Relaxed surfaces of TaMoN (P4/nmm)

Miller indices refer to the conventional cell with roughly a = 3.1 Å, c = 7.8 Å. A slab's termination, or an adsorbate's site, needn't be the most stable one. Unless it was free, the lattice is the bulk crystal's, which may come from another functional.

A (001) slab with H added as an adsorbate (HMo8N8Ta8), relaxed in RPBE with the first 12 atoms held:
25
Lattice="6.2114 0 0 0 6.2114 0 0 0 20.8161" pbc="T T F"
N 0.776 0.776 6.189
N 3.882 0.776 6.189
N 0.776 3.882 6.189
N 3.882 3.882 6.189
Ta 2.329 2.329 6.58
Ta 5.435 2.329 6.58
Ta 2.329 5.435 6.58
Ta 5.435 5.435 6.58
Mo 0.776 0.776 8.402
Mo 3.882 0.776 8.402
Mo 0.776 3.882 8.402
Mo 3.882 3.882 8.402
Mo 2.324 2.324 9.879
Mo 5.44 2.324 9.879
Mo 2.324 5.44 9.879
Mo 5.44 5.44 9.879
Ta 3.882 0.776 11.722
Ta 0.776 3.882 11.722
Ta 3.882 3.882 11.738
Ta 0.776 0.776 11.918
N 2.347 2.347 12.07
N 5.417 2.347 12.07
N 2.347 5.417 12.07
N 5.417 5.417 12.07
H 0.776 0.776 13.725
